Relaxed structures: F-43m ScPtSb(110) on F-43m BP(110)

1 cell of ScPtSb(110) on 2 of BP(110), with [1-10] along [001]; the film is strained by +1.0% and +1.0% in the plane and −0.7% along its normal. The learned potential PET-MAD placed the film on the substrate, for up to three pairs of terminations. DFT then relaxed up to 6 Å on each side of the interface, with the rest of the substrate held and the rest of the film rigid, and the same atoms of each slab alone.

The interface (28 B, 28 P, 10 Pt, 10 Sb and 10 Sc atoms), relaxed in r2SCAN+rVV10:
86
Lattice="0 4.527 0 -6.4021 0 0 0 0 57.6" pbc="T T F"
P -3.201 1.087 7.242
P 0 1.087 7.242
B -4.801 2.029 7.713
B -1.599 2.029 7.713
B -3.201 0.004 8.96
B 0 0.004 8.96
P -4.801 3.427 8.983
P -1.6 3.427 8.983
P -6.401 1.128 10.581
P -3.2 1.128 10.581
B -4.801 2.262 10.594
B -1.599 2.262 10.594
B -3.201 0 12.187
B 0 0 12.187
P -4.802 3.395 12.187
P -1.601 3.395 12.187
P -3.201 1.132 13.788
P 0 1.132 13.788
B -4.802 2.264 13.788
B -1.601 2.264 13.788
B -3.201 0 15.388
B 0 0 15.388
P -4.802 3.395 15.388
P -1.601 3.395 15.388
P -3.201 1.132 16.989
P 0 1.132 16.989
B -4.802 2.264 16.989
B -1.601 2.264 16.989
B -3.201 0 18.589
B 0 0 18.589
P -4.802 3.395 18.589
P -1.601 3.395 18.589
P -3.201 1.132 20.19
P 0 1.132 20.19
B -4.802 2.264 20.19
B -1.601 2.264 20.19
B -3.201 0 21.79
B 0 0 21.79
P -4.802 3.395 21.79
P -1.601 3.395 21.79
P -6.401 1.129 23.391
P -3.201 1.13 23.404
B -4.797 2.26 23.391
B -1.603 2.262 23.387
B -3.198 0.001 25.024
P -4.795 3.39 24.996
P -1.605 3.392 24.983
B -0.002 4.509 24.983
P -0.028 1.13 26.564
B -4.815 2.207 26.584
B -1.581 2.274 26.569
P -3.187 1.14 26.662
P -4.817 3.469 28.03
B -0.009 0.017 28.137
P -1.566 3.323 28.232
B -3.173 4.395 28.171
Sc -2.401 1.404 30.005
Pt -4.182 3.386 30.242
Sb -5.751 1.113 30.254
Pt -1.028 1.18 32.413
Sc -5.824 3.432 32.424
Sb -2.598 3.46 32.404
Sb -5.801 1.174 34.628
Sc -2.621 1.177 34.623
Pt -4.212 3.439 34.632
Pt -1.01 1.177 36.848
Sc -5.82 3.44 36.847
Sb -2.598 3.439 36.846
Sb -5.799 1.176 39.072
Sc -2.618 1.177 39.073
Pt -4.211 3.44 39.074
Pt -1.01 1.177 41.299
Sc -5.82 3.44 41.299
Sb -2.598 3.439 41.298
Sb -5.799 1.176 43.523
Sc -2.618 1.177 43.525
Pt -4.211 3.44 43.525
Sb -2.598 3.439 45.749
Pt -1.01 1.177 45.751
Sc -5.82 3.44 45.75
Sb -5.784 1.178 47.961
Sc -2.64 1.179 47.991
Pt -4.23 3.442 47.969
Pt -1.089 1.181 50.009
Sc -5.908 3.447 50.089
Sb -2.691 3.444 50.375

The strained slab of F-43m ScPtSb(110) alone (10 Pt, 10 Sb and 10 Sc atoms), relaxed in r2SCAN+rVV10:
30
Lattice="0 4.527 0 -6.4021 0 0 0 0 33.6" pbc="T T F"
Sb -5.923 1.095 6.628
Sc -2.72 1.095 6.9
Pt -4.265 3.359 7.005
Pt -1.068 1.094 9.045
Sc -5.847 3.357 8.994
Sb -2.581 3.358 9.032
Sb -5.807 1.093 11.23
Sc -2.638 1.093 11.246
Pt -4.215 3.357 11.243
Pt -1.012 1.093 13.458
Sc -5.821 3.357 13.457
Sb -2.6 3.356 13.456
Sb -5.801 1.092 15.682
Sc -2.62 1.093 15.683
Pt -4.213 3.356 15.684
Pt -1.012 1.093 17.909
Sc -5.821 3.357 17.909
Sb -2.6 3.356 17.908
Sb -5.801 1.092 20.133
Sc -2.62 1.093 20.135
Pt -4.213 3.356 20.135
Pt -1.012 1.093 22.361
Sc -5.821 3.357 22.36
Sb -2.6 3.356 22.359
Sb -5.786 1.095 24.571
Sc -2.642 1.095 24.601
Pt -4.231 3.358 24.579
Pt -1.091 1.097 26.619
Sc -5.91 3.363 26.699
Sb -2.693 3.36 26.985
